Relaxed structures from a DFT study of these cases:
- the reaction ZrH2* + F* + H2(g) → ZrH3* + HF(g) at a top Zr atom (originally bonded to already come out onto the surface, 6.4 Å from its site, and has 6 F) on fluorinated monoclinic ZrO2(-111), with 18.0 F per nm²
- the reaction ZrH3* + F* → Zr vacancy + ZrH3F(g) at a top Zr atom (originally bonded to already come out onto the surface, 6.4 Å from its site, and has 6 F) on fluorinated monoclinic ZrO2(-111), with 18.0 F per nm²
- the reaction Zr* + 4 F* → Zr vacancy + ZrF4(g) at a top Zr atom (originally bonded to already come out onto the surface, 6.4 Å from its site, and has 6 F) on fluorinated monoclinic ZrO2(-111), with 18.0 F per nm²
- the reaction Zr* + 4 F* + 3 H2(g) → Zr vacancy + ZrH3F(g) + 3 HF(g) at a top Zr atom (originally bonded to already come out onto the surface, 6.4 Å from its site, and has 6 F) on fluorinated monoclinic ZrO2(-111), with 18.0 F per nm²
- the reaction ZrH2* + F* + SiH4(g) → ZrH3* + SiH3F(g) at a top Zr atom (originally bonded to already come out onto the surface, 6.4 Å from its site, and has 6 F) on fluorinated monoclinic ZrO2(-111), with 18.0 F per nm²
- the reaction Zr* + 4 F* + 3 SiH4(g) → Zr vacancy + ZrH3F(g) + 3 SiH3F(g) at a top Zr atom (originally bonded to already come out onto the surface, 6.4 Å from its site, and has 6 F) on fluorinated monoclinic ZrO2(-111), with 18.0 F per nm²
- a top Zr atom (originally bonded to already come out onto the surface, 6.4 Å from its site, and has 6 F) carrying 2 H (the surface has 2 F fewer) on fluorinated monoclinic ZrO2(-111), with 18.0 F per nm²
- a top Zr atom (originally bonded to already come out onto the surface, 6.4 Å from its site, and has 6 F) carrying 3 H (the surface has 3 F fewer) on fluorinated monoclinic ZrO2(-111), with 18.0 F per nm²

They can include metastable forms and reference structures, such as a clean host or a free molecule. Learned potentials proposed many of the starting structures, and made any amorphous part.

A slab (F45H3O48Zr36), relaxed in r2SCAN+rVV10 with the first 48 atoms held:
132
Lattice="11.9703 0 0 -4.9808 11.1149 0 0 0 30" pbc="T T F"
F 9.416 1.998 6.005
F 3.769 5.708 6.004
F -1.879 9.416 6
F 6.556 1.361 6.582
F 0.907 5.067 6.582
F 7.224 8.771 6.582
F 2.499 2.951 6.812
F 8.819 6.657 6.812
F 3.168 10.36 6.813
F -0.054 2.424 6.918
F 6.268 6.127 6.92
F 0.618 9.832 6.919
F 1.662 0.015 7.116
F 7.983 3.722 7.116
F 2.332 7.427 7.116
F 10.669 0.321 7.457
F 5.018 4.027 7.457
F -0.633 7.733 7.457
Zr 9.733 2.516 7.792
Zr 4.082 6.221 7.793
Zr -1.568 9.925 7.79
O 4.276 0.652 7.855
O -1.375 4.358 7.854
O 4.945 8.062 7.856
Zr 6.382 0.217 8.083
Zr 0.73 3.923 8.081
Zr 7.05 7.628 8.082
Zr 3.832 2.529 8.253
Zr -1.818 6.235 8.253
Zr 4.502 9.94 8.254
F 8.421 0.907 8.529
F 2.77 4.612 8.528
F -2.88 8.319 8.529
Zr 0.496 0.382 8.725
Zr 6.815 4.087 8.724
Zr 1.165 7.793 8.724
F 1.828 2.098 8.913
F 8.149 5.802 8.914
F 2.499 9.507 8.915
O 5.924 2.207 8.965
O 0.273 5.912 8.964
O 6.593 9.617 8.966
O -0.662 2.122 9.224
O 5.658 5.827 9.225
O 0.008 9.533 9.225
O 8.57 3.279 9.473
O 2.92 6.984 9.473
O -2.73 10.69 9.473
O 3.855 2.954 10.193
O -1.816 6.658 10.2
O 4.522 10.38 10.206
O 6.657 0.22 10.505
O 1.007 3.956 10.517
O 7.331 7.624 10.561
O 0.223 0.292 10.842
O 6.55 4.008 10.821
O 0.901 7.7 10.84
Zr 5.569 2.002 11.114
Zr -0.113 5.735 11.127
Zr 6.228 9.433 11.145
O 4.259 0.456 11.309
O -1.402 4.163 11.313
O 4.935 7.867 11.31
Zr 0.381 9.765 11.343
Zr -0.268 2.366 11.356
Zr 6.046 6.049 11.397
Zr 8.597 3.529 11.47
Zr 2.972 7.262 11.533
O 9.749 1.74 11.588
O 4.064 5.443 11.564
O -1.591 9.148 11.566
Zr -2.699 10.96 11.556
Zr 2.78 3.866 11.726
Zr 8.419 0.182 11.762
Zr -2.889 7.587 11.789
O 1.773 1.91 12.043
O 8.122 5.545 12.145
O 2.456 9.331 12.051
O 7.346 1.968 12.29
O 1.665 5.671 12.394
O -3.982 9.382 12.386
O -1.182 6.67 12.649
O 4.527 2.945 12.662
O 5.14 10.359 12.702
O -0.172 2.74 13.439
O 0.424 10.003 13.415
O 6.031 6.256 13.461
O 2.72 0.132 13.647
F 9.093 3.673 13.581
O 3.387 7.509 13.607
O 2.472 3.704 13.842
F 0.188 0.14 13.945
O -3.29 7.4 13.934
O 8.042 0.014 13.961
F 6.606 3.754 13.961
F 0.855 7.512 13.962
H -0.065 5.159 14.134
Zr 1.54 1.84 14.219
Zr 2.206 9.193 14.17
Zr 7.903 5.49 14.295
F 5.591 1.264 14.375
F 6.214 8.677 14.383
Zr 4.553 3.401 14.593
Zr 1.814 5.615 14.639
Zr -1.162 6.987 14.626
Zr 5.169 10.86 14.636
Zr -3.736 9.365 14.844
O 9.707 1.65 15.013
Zr 7.584 1.903 14.979
Zr 4.851 7.05 15.089
O -1.645 8.933 15.088
Zr -0.752 10.74 15.059
Zr -1.161 3.496 15.176
O 3.95 5.197 15.158
O -2.188 5.427 15.221
F 3.989 9.312 15.418
F 3.318 1.989 15.461
H 0.931 4.11 15.581
H 0.25 2.037 15.654
F 8.274 3.624 15.822
F 6.648 5.889 15.809
F 2.629 7.173 15.833
F 1.036 9.59 15.77
F -2.981 10.986 15.906
F 0.275 6.422 16.023
F 5.852 2.912 16.082
F 6.489 10.381 16.07
F 8.037 8.254 16.359
F 7.504 0.8 16.495
F 4.542 0.213 16.834
F 5.117 7.562 16.89
F -1.108 3.487 17.066

A slab (F45H3O48Zr36), relaxed in r2SCAN+rVV10 with the first 48 atoms held:
132
Lattice="11.9703 0 0 -4.9808 11.1149 0 0 0 30" pbc="T T F"
F 9.416 1.998 6.005
F 3.769 5.708 6.004
F -1.879 9.416 6
F 6.556 1.361 6.582
F 0.907 5.067 6.582
F 7.224 8.771 6.582
F 2.499 2.951 6.812
F 8.819 6.657 6.812
F 3.168 10.36 6.813
F -0.054 2.424 6.918
F 6.268 6.127 6.92
F 0.618 9.832 6.919
F 1.662 0.015 7.116
F 7.983 3.722 7.116
F 2.332 7.427 7.116
F 10.669 0.321 7.457
F 5.018 4.027 7.457
F -0.633 7.733 7.457
Zr 9.733 2.516 7.792
Zr 4.082 6.221 7.793
Zr -1.568 9.925 7.79
O 4.276 0.652 7.855
O -1.375 4.358 7.854
O 4.945 8.062 7.856
Zr 6.382 0.217 8.083
Zr 0.73 3.923 8.081
Zr 7.05 7.628 8.082
Zr 3.832 2.529 8.253
Zr -1.818 6.235 8.253
Zr 4.502 9.94 8.254
F 8.421 0.907 8.529
F 2.77 4.612 8.528
F -2.88 8.319 8.529
Zr 0.496 0.382 8.725
Zr 6.815 4.087 8.724
Zr 1.165 7.793 8.724
F 1.828 2.098 8.913
F 8.149 5.802 8.914
F 2.499 9.507 8.915
O 5.924 2.207 8.965
O 0.273 5.912 8.964
O 6.593 9.617 8.966
O -0.662 2.122 9.224
O 5.658 5.827 9.225
O 0.008 9.533 9.225
O 8.57 3.279 9.473
O 2.92 6.984 9.473
O -2.73 10.69 9.473
O 3.855 2.954 10.193
O -1.816 6.659 10.2
O 4.522 10.38 10.206
O 6.657 0.22 10.504
O 1.007 3.956 10.517
O 7.331 7.624 10.561
O 0.223 0.292 10.841
O 6.55 4.008 10.821
O 0.901 7.7 10.84
Zr 5.569 2.002 11.114
Zr -0.113 5.735 11.127
Zr 6.229 9.433 11.145
O 4.259 0.456 11.309
O -1.402 4.163 11.314
O 4.935 7.867 11.31
Zr 0.381 9.764 11.343
Zr -0.268 2.366 11.356
Zr 6.046 6.049 11.397
Zr 8.597 3.529 11.47
Zr 2.972 7.262 11.533
O 9.749 1.739 11.588
O 4.064 5.443 11.564
O -1.591 9.148 11.566
Zr -2.699 10.96 11.556
Zr 2.78 3.866 11.725
Zr 8.419 0.182 11.762
Zr -2.889 7.587 11.789
O 1.773 1.91 12.042
O 8.122 5.545 12.145
O 2.456 9.331 12.052
O 7.346 1.968 12.289
O 1.665 5.671 12.394
O -3.982 9.382 12.386
O -1.182 6.67 12.649
O 4.528 2.945 12.662
O 5.14 10.359 12.702
O -0.173 2.739 13.44
O 0.425 10.003 13.416
O 6.031 6.254 13.461
O 2.721 0.135 13.647
F 9.092 3.673 13.582
O 3.386 7.508 13.608
O 2.472 3.705 13.841
F 0.189 0.14 13.946
O -3.291 7.399 13.934
O 8.042 0.014 13.962
F 6.606 3.752 13.962
F 0.855 7.511 13.962
H -0.065 5.159 14.133
Zr 1.539 1.841 14.219
Zr 2.206 9.192 14.171
Zr 7.903 5.49 14.294
F 5.59 1.264 14.376
F 6.214 8.675 14.383
Zr 4.553 3.4 14.593
Zr 1.814 5.615 14.638
Zr -1.162 6.986 14.626
Zr 5.17 10.86 14.636
Zr -3.737 9.363 14.847
O 9.706 1.649 15.015
Zr 7.583 1.901 14.982
Zr 4.851 7.049 15.089
O -1.646 8.931 15.087
Zr -0.753 10.739 15.059
Zr -1.162 3.495 15.177
O 3.95 5.196 15.159
O -2.188 5.426 15.221
F 3.989 9.312 15.418
F 3.316 1.991 15.463
H 0.931 4.108 15.58
H 0.25 2.036 15.655
F 8.275 3.623 15.823
F 6.648 5.888 15.809
F 2.629 7.172 15.833
F 1.036 9.589 15.771
F -2.978 10.982 15.908
F 0.275 6.421 16.023
F 5.852 2.91 16.083
F 6.49 10.379 16.07
F 8.037 8.25 16.361
F 7.504 0.797 16.497
F 4.544 0.215 16.832
F 5.118 7.562 16.89
F -1.108 3.487 17.067

A slab (F45H3O48Zr36), relaxed in r2SCAN+rVV10 with the first 48 atoms held:
132
Lattice="11.9703 0 0 -4.9808 11.1149 0 0 0 30" pbc="T T F"
F 9.416 1.998 6.005
F 3.769 5.708 6.004
F -1.879 9.416 6
F 6.556 1.361 6.582
F 0.907 5.067 6.582
F 7.224 8.771 6.582
F 2.499 2.951 6.812
F 8.819 6.657 6.812
F 3.168 10.36 6.813
F -0.054 2.424 6.918
F 6.268 6.127 6.92
F 0.618 9.832 6.919
F 1.662 0.015 7.116
F 7.983 3.722 7.116
F 2.332 7.427 7.116
F 10.669 0.321 7.457
F 5.018 4.027 7.457
F -0.633 7.733 7.457
Zr 9.733 2.516 7.792
Zr 4.082 6.221 7.793
Zr -1.568 9.925 7.79
O 4.276 0.652 7.855
O -1.375 4.358 7.854
O 4.945 8.062 7.856
Zr 6.382 0.217 8.083
Zr 0.73 3.923 8.081
Zr 7.05 7.628 8.082
Zr 3.832 2.529 8.253
Zr -1.818 6.235 8.253
Zr 4.502 9.94 8.254
F 8.421 0.907 8.529
F 2.77 4.612 8.528
F -2.88 8.319 8.529
Zr 0.496 0.382 8.725
Zr 6.815 4.087 8.724
Zr 1.165 7.793 8.724
F 1.828 2.098 8.913
F 8.149 5.802 8.914
F 2.499 9.507 8.915
O 5.924 2.207 8.965
O 0.273 5.912 8.964
O 6.593 9.617 8.966
O -0.662 2.122 9.224
O 5.658 5.827 9.225
O 0.008 9.533 9.225
O 8.57 3.279 9.473
O 2.92 6.984 9.473
O -2.73 10.69 9.473
O 3.849 2.962 10.197
O -1.803 6.677 10.209
O 4.526 10.373 10.2
O 6.658 0.228 10.504
O 1.01 3.957 10.524
O 7.333 7.661 10.539
O 0.227 0.284 10.847
O 6.54 3.996 10.836
O 0.899 7.698 10.843
Zr 5.565 2.009 11.114
Zr 6.237 9.43 11.136
Zr -0.117 5.74 11.157
O 4.26 0.456 11.312
Zr -0.272 2.369 11.343
O -1.406 4.169 11.299
Zr 6.04 6.073 11.347
O 4.915 7.875 11.312
Zr 0.381 9.766 11.329
Zr 8.601 3.534 11.523
Zr 2.962 7.243 11.533
O -1.587 9.152 11.549
O 9.734 1.733 11.582
O 4.062 5.437 11.575
Zr -2.694 10.959 11.556
Zr 8.426 0.172 11.749
Zr 2.766 3.862 11.742
Zr -2.853 7.582 11.791
O 1.784 1.911 12.041
O 8.105 5.611 12.028
O 2.451 9.313 12.046
O 7.32 1.942 12.342
O 1.656 5.672 12.405
O -3.972 9.37 12.416
O 4.486 2.91 12.671
O -1.147 6.654 12.724
O 5.136 10.335 12.686
O -0.183 2.729 13.385
O 6.066 6.359 13.4
O 0.388 9.952 13.407
O 2.682 0.137 13.647
O 8.945 3.757 13.611
O 3.271 7.445 13.676
O 2.443 3.683 13.912
F 6.504 3.806 13.905
O 3.057 11.1 13.916
F 0.138 0.16 13.956
O -3.272 7.369 13.965
Zr 7.828 5.498 14.131
Zr 2.149 9.224 14.145
Zr 1.493 1.835 14.2
F 5.575 1.26 14.383
F 0.818 7.467 14.402
F 6.205 8.704 14.364
Zr 4.539 3.33 14.606
F -0.084 5.13 14.555
Zr 5.125 10.792 14.627
Zr 2.075 5.672 14.677
Zr 7.648 2.015 14.778
Zr -1.287 7.049 14.773
Zr -3.741 9.427 14.803
O 9.728 1.585 14.944
Zr -1.459 3.471 15.022
O 4.14 5.217 14.973
O -1.675 9.018 14.994
Zr 4.93 7.098 15.139
Zr -0.764 10.806 15.101
H -2.397 5.426 15.262
F 3.955 9.259 15.414
F 3.329 1.9 15.464
F 0.315 2.33 15.783
F 6.684 5.876 15.761
F 1.069 9.759 15.771
H 8.535 3.478 15.859
F -3.044 11.023 15.901
F 5.972 2.98 16.023
F 2.86 7.077 16.017
F 6.458 10.381 16.067
F 7.561 0.931 16.335
F 1.746 4.704 16.279
F 8.086 8.288 16.313
F -0.607 6.864 16.541
H -1.331 4.105 16.739
F 4.404 0.109 16.931
F 5.32 7.647 16.896

A slab (F45H3O48Zr36), relaxed in r2SCAN+rVV10 with the first 48 atoms held:
132
Lattice="11.9703 0 0 -4.9808 11.1149 0 0 0 30" pbc="T T F"
F 9.416 1.998 6.005
F 3.769 5.708 6.004
F -1.879 9.416 6
F 6.556 1.361 6.582
F 0.907 5.067 6.582
F 7.224 8.771 6.582
F 2.499 2.951 6.812
F 8.819 6.657 6.812
F 3.168 10.36 6.813
F -0.054 2.424 6.918
F 6.268 6.127 6.92
F 0.618 9.832 6.919
F 1.662 0.015 7.116
F 7.983 3.722 7.116
F 2.332 7.427 7.116
F 10.669 0.321 7.457
F 5.018 4.027 7.457
F -0.633 7.733 7.457
Zr 9.733 2.516 7.792
Zr 4.082 6.221 7.793
Zr -1.568 9.925 7.79
O 4.276 0.652 7.855
O -1.375 4.358 7.854
O 4.945 8.062 7.856
Zr 6.382 0.217 8.083
Zr 0.73 3.923 8.081
Zr 7.05 7.628 8.082
Zr 3.832 2.529 8.253
Zr -1.818 6.235 8.253
Zr 4.502 9.94 8.254
F 8.421 0.907 8.529
F 2.77 4.612 8.528
F -2.88 8.319 8.529
Zr 0.496 0.382 8.725
Zr 6.815 4.087 8.724
Zr 1.165 7.793 8.724
F 1.828 2.098 8.913
F 8.149 5.802 8.914
F 2.499 9.507 8.915
O 5.924 2.207 8.965
O 0.273 5.912 8.964
O 6.593 9.617 8.966
O -0.662 2.122 9.224
O 5.658 5.827 9.225
O 0.008 9.533 9.225
O 8.57 3.279 9.473
O 2.92 6.984 9.473
O -2.73 10.69 9.473
O 3.846 2.962 10.196
O -1.804 6.675 10.211
O 4.526 10.371 10.198
O 6.654 0.227 10.499
O 1.013 3.959 10.526
O 7.334 7.658 10.546
O 0.224 0.283 10.845
O 6.541 3.999 10.837
O 0.901 7.7 10.842
Zr 5.564 2.01 11.11
Zr 6.234 9.43 11.139
Zr -0.117 5.743 11.156
O 4.258 0.455 11.314
Zr -0.276 2.369 11.343
O -1.401 4.169 11.291
O 4.915 7.872 11.315
Zr 0.378 9.765 11.325
Zr 6.045 6.07 11.359
Zr 8.603 3.539 11.526
Zr 2.964 7.244 11.533
O -1.591 9.15 11.546
O 9.738 1.731 11.582
O 4.063 5.437 11.583
Zr -2.697 10.958 11.553
Zr 8.425 0.175 11.742
Zr 2.763 3.862 11.743
Zr -2.857 7.578 11.797
O 1.768 1.911 12.046
O 8.116 5.605 12.043
O 2.45 9.318 12.043
O 7.318 1.944 12.332
O 1.657 5.677 12.411
O -3.974 9.371 12.418
O 4.478 2.905 12.663
O -1.136 6.666 12.724
O 5.128 10.334 12.682
O -0.197 2.745 13.402
O 6.087 6.367 13.406
O 0.384 9.938 13.407
O 2.683 0.115 13.642
O 8.974 3.724 13.599
O 3.269 7.454 13.677
O 8.043 0.002 13.909
F 0.119 0.177 13.927
O 2.437 3.678 13.915
F 6.501 3.818 13.878
O -3.267 7.373 13.973
Zr 2.159 9.236 14.139
Zr 1.498 1.824 14.207
Zr 7.852 5.477 14.156
F 5.585 1.272 14.368
F 6.205 8.722 14.358
F 0.826 7.483 14.456
Zr 4.536 3.339 14.595
F -0.065 5.149 14.558
Zr 5.116 10.816 14.623
Zr 7.653 2.057 14.749
Zr 2.086 5.678 14.678
Zr -1.288 7.078 14.765
Zr -3.748 9.456 14.794
O 9.73 1.61 14.983
O 4.147 5.227 14.952
O -1.689 9.046 15.032
Zr -1.382 3.46 15.052
Zr 4.944 7.108 15.132
Zr -0.747 10.819 15.084
H -2.369 5.447 15.212
F 3.956 9.271 15.408
F 3.343 1.897 15.457
H 0.285 2.332 15.656
H 8.413 3.61 15.779
F 6.689 5.889 15.765
F 1.092 9.808 15.767
F 1.837 0.016 15.853
F 5.951 2.999 16.01
F 2.881 7.067 16.025
F 6.432 10.4 16.064
F 7.56 0.985 16.319
F 1.758 4.688 16.274
F 8.07 8.336 16.314
F -0.703 6.786 16.552
F 4.332 0.054 16.934
F -1.195 3.837 16.897
F 5.332 7.665 16.887

A slab (F45H3O48Zr36), relaxed in r2SCAN+rVV10 with the first 48 atoms held:
132
Lattice="11.9703 0 0 -4.9808 11.1149 0 0 0 30" pbc="T T F"
F 9.416 1.998 6.005
F 3.769 5.708 6.004
F -1.879 9.416 6
F 6.556 1.361 6.582
F 0.907 5.067 6.582
F 7.224 8.771 6.582
F 2.499 2.951 6.812
F 8.819 6.657 6.812
F 3.168 10.36 6.813
F -0.054 2.424 6.918
F 6.268 6.127 6.92
F 0.618 9.832 6.919
F 1.662 0.015 7.116
F 7.983 3.722 7.116
F 2.332 7.427 7.116
F 10.669 0.321 7.457
F 5.018 4.027 7.457
F -0.633 7.733 7.457
Zr 9.733 2.516 7.792
Zr 4.082 6.221 7.793
Zr -1.568 9.925 7.79
O 4.276 0.652 7.855
O -1.375 4.358 7.854
O 4.945 8.062 7.856
Zr 6.382 0.217 8.083
Zr 0.73 3.923 8.081
Zr 7.05 7.628 8.082
Zr 3.832 2.529 8.253
Zr -1.818 6.235 8.253
Zr 4.502 9.94 8.254
F 8.421 0.907 8.529
F 2.77 4.612 8.528
F -2.88 8.319 8.529
Zr 0.496 0.382 8.725
Zr 6.815 4.087 8.724
Zr 1.165 7.793 8.724
F 1.828 2.098 8.913
F 8.149 5.802 8.914
F 2.499 9.507 8.915
O 5.924 2.207 8.965
O 0.273 5.912 8.964
O 6.593 9.617 8.966
O -0.662 2.122 9.224
O 5.658 5.827 9.225
O 0.008 9.533 9.225
O 8.57 3.279 9.473
O 2.92 6.984 9.473
O -2.73 10.69 9.473
O 3.833 2.946 10.202
O -1.813 6.652 10.208
O 4.538 10.412 10.187
O 6.66 0.238 10.529
O 1.005 3.935 10.528
O 7.334 7.634 10.565
O 0.234 0.306 10.824
O 6.545 4.005 10.818
O 0.9 7.704 10.841
Zr 5.565 2.019 11.122
Zr -0.107 5.75 11.158
Zr 6.209 9.435 11.159
O 4.257 0.457 11.31
Zr -0.271 2.352 11.278
O 4.904 7.864 11.259
Zr 0.387 9.771 11.343
O -1.393 4.161 11.351
Zr 6.038 6.072 11.381
Zr 8.602 3.557 11.488
Zr 2.963 7.249 11.533
O -1.593 9.15 11.543
Zr -2.69 10.963 11.543
O 9.779 1.768 11.636
O 4.065 5.43 11.611
Zr 8.457 0.169 11.765
Zr 2.768 3.853 11.789
Zr -2.861 7.578 11.794
O 2.473 9.326 12.029
O 8.129 5.568 12.08
O 1.711 1.907 12.151
O 7.389 1.991 12.316
O 1.648 5.672 12.396
O -3.972 9.397 12.369
O 4.471 2.891 12.648
O -1.122 6.677 12.701
O 5.132 10.305 12.67
F -0.226 2.839 13.413
O 6.088 6.495 13.405
O 0.414 9.926 13.409
O 2.742 0.043 13.642
H 9.144 3.94 13.58
O 3.26 7.452 13.651
O 8.06 0.045 13.903
O 2.455 3.711 13.944
O 6.594 3.827 13.94
O -3.242 7.44 13.96
O 0.159 0.234 14.136
Zr 2.204 9.244 14.133
Zr 7.747 5.465 14.18
F 5.623 1.234 14.311
Zr 1.558 1.691 14.299
F -0.095 5.117 14.531
F 0.824 7.483 14.49
F 6.253 8.873 14.528
Zr 4.661 3.437 14.572
Zr -3.648 9.547 14.647
Zr 7.587 2.06 14.73
Zr 2.129 5.693 14.67
Zr -1.289 7.1 14.729
Zr 5.201 10.973 14.679
O 9.689 1.845 14.8
O 4.18 5.304 15.004
H -2.404 5.437 15.109
O -1.596 9.049 15.08
Zr -0.676 10.828 15.15
Zr 4.946 7.228 15.193
Zr -1.453 3.616 15.273
F 3.997 9.297 15.324
F 3.455 1.887 15.365
H 8.454 3.81 15.517
F 0.351 2.54 15.757
F 6.729 6.094 15.815
F 1.16 9.845 15.775
F 1.983 0.066 15.888
F 2.878 7.175 15.996
F 5.92 2.892 16.079
F 7.657 1.041 16.338
F 1.677 4.88 16.326
F 8.016 8.692 16.314
F -0.876 6.602 16.529
F 5.866 10.793 16.455
F 4.448 0.119 16.983
F 5.245 7.7 16.984
F -1.604 3.777 17.123

A slab (F45H3O48Zr36), relaxed in r2SCAN+rVV10 with the first 48 atoms held:
132
Lattice="11.9703 0 0 -4.9808 11.1149 0 0 0 30" pbc="T T F"
F 9.416 1.998 6.005
F 3.769 5.708 6.004
F -1.879 9.416 6
F 6.556 1.361 6.582
F 0.907 5.067 6.582
F 7.224 8.771 6.582
F 2.499 2.951 6.812
F 8.819 6.657 6.812
F 3.168 10.36 6.813
F -0.054 2.424 6.918
F 6.268 6.127 6.92
F 0.618 9.832 6.919
F 1.662 0.015 7.116
F 7.983 3.722 7.116
F 2.332 7.427 7.116
F 10.669 0.321 7.457
F 5.018 4.027 7.457
F -0.633 7.733 7.457
Zr 9.733 2.516 7.792
Zr 4.082 6.221 7.793
Zr -1.568 9.925 7.79
O 4.276 0.652 7.855
O -1.375 4.358 7.854
O 4.945 8.062 7.856
Zr 6.382 0.217 8.083
Zr 0.73 3.923 8.081
Zr 7.05 7.628 8.082
Zr 3.832 2.529 8.253
Zr -1.818 6.235 8.253
Zr 4.502 9.94 8.254
F 8.421 0.907 8.529
F 2.77 4.612 8.528
F -2.88 8.319 8.529
Zr 0.496 0.382 8.725
Zr 6.815 4.087 8.724
Zr 1.165 7.793 8.724
F 1.828 2.098 8.913
F 8.149 5.802 8.914
F 2.499 9.507 8.915
O 5.924 2.207 8.965
O 0.273 5.912 8.964
O 6.593 9.617 8.966
O -0.662 2.122 9.224
O 5.658 5.827 9.225
O 0.008 9.533 9.225
O 8.57 3.279 9.473
O 2.92 6.984 9.473
O -2.73 10.69 9.473
O 3.829 2.947 10.203
O -1.813 6.642 10.212
O 4.529 10.403 10.194
O 6.642 0.211 10.507
O 1.014 3.93 10.537
O 7.33 7.637 10.566
O 0.236 0.309 10.829
O 6.542 4.016 10.816
O 0.909 7.708 10.839
Zr 5.562 2.004 11.118
Zr -0.097 5.735 11.144
Zr 6.195 9.452 11.18
O 4.255 0.446 11.333
Zr -0.273 2.354 11.29
O 4.906 7.87 11.284
Zr 0.385 9.766 11.343
O -1.384 4.164 11.364
Zr 6.042 6.072 11.374
Zr 8.584 3.538 11.473
Zr 2.965 7.255 11.533
O -1.601 9.143 11.526
Zr -2.692 10.95 11.546
O 9.774 1.756 11.589
O 4.071 5.435 11.614
Zr 8.451 0.183 11.773
Zr 2.785 3.848 11.797
Zr -2.877 7.581 11.788
O 8.13 5.57 12.1
O 2.478 9.341 12.051
O 1.732 1.895 12.163
O 7.354 1.971 12.243
O 1.663 5.681 12.385
O -3.978 9.392 12.374
O 4.481 2.883 12.66
O -1.087 6.729 12.685
O 5.136 10.344 12.696
F -0.233 2.745 13.425
O 6.08 6.475 13.414
O 0.41 9.894 13.428
F 9.015 3.597 13.563
O 3.233 7.454 13.668
O -2.236 11.105 13.66
O 8.073 0.105 13.951
O 2.467 3.714 13.959
O 6.58 3.8 14.015
O -3.235 7.444 13.962
Zr 2.215 9.269 14.146
O 0.184 0.213 14.187
Zr 7.7 5.467 14.193
Zr 1.567 1.673 14.294
F 5.656 1.216 14.378
F -0.014 5.088 14.388
H -2.29 5.379 14.507
F 6.266 8.843 14.524
Zr 4.662 3.411 14.597
Zr 2.163 5.701 14.649
F 0.813 7.467 14.633
Zr -1.285 7.005 14.659
Zr -3.638 9.51 14.683
Zr 5.225 11.018 14.737
Zr 7.62 2.062 14.885
O 4.194 5.296 15.036
O 9.735 1.845 15.088
Zr 4.945 7.245 15.232
O -1.566 8.957 15.16
Zr -0.683 10.774 15.17
F 4.011 9.313 15.324
F 3.447 1.854 15.365
Zr -1.359 3.727 15.413
F 0.437 2.619 15.768
F 8.451 3.951 15.835
F 6.745 6.164 15.827
F 1.183 9.843 15.797
F 2.026 0.004 15.92
F 2.926 7.178 16.021
F 5.883 2.88 16.146
H -1.37 5.743 16.217
F 1.527 5.046 16.329
F 8.023 8.645 16.343
F 7.591 1.016 16.46
F 5.921 10.673 16.477
F 4.463 0.1 16.996
F 5.247 7.717 17.021
H -1.359 3.624 17.21
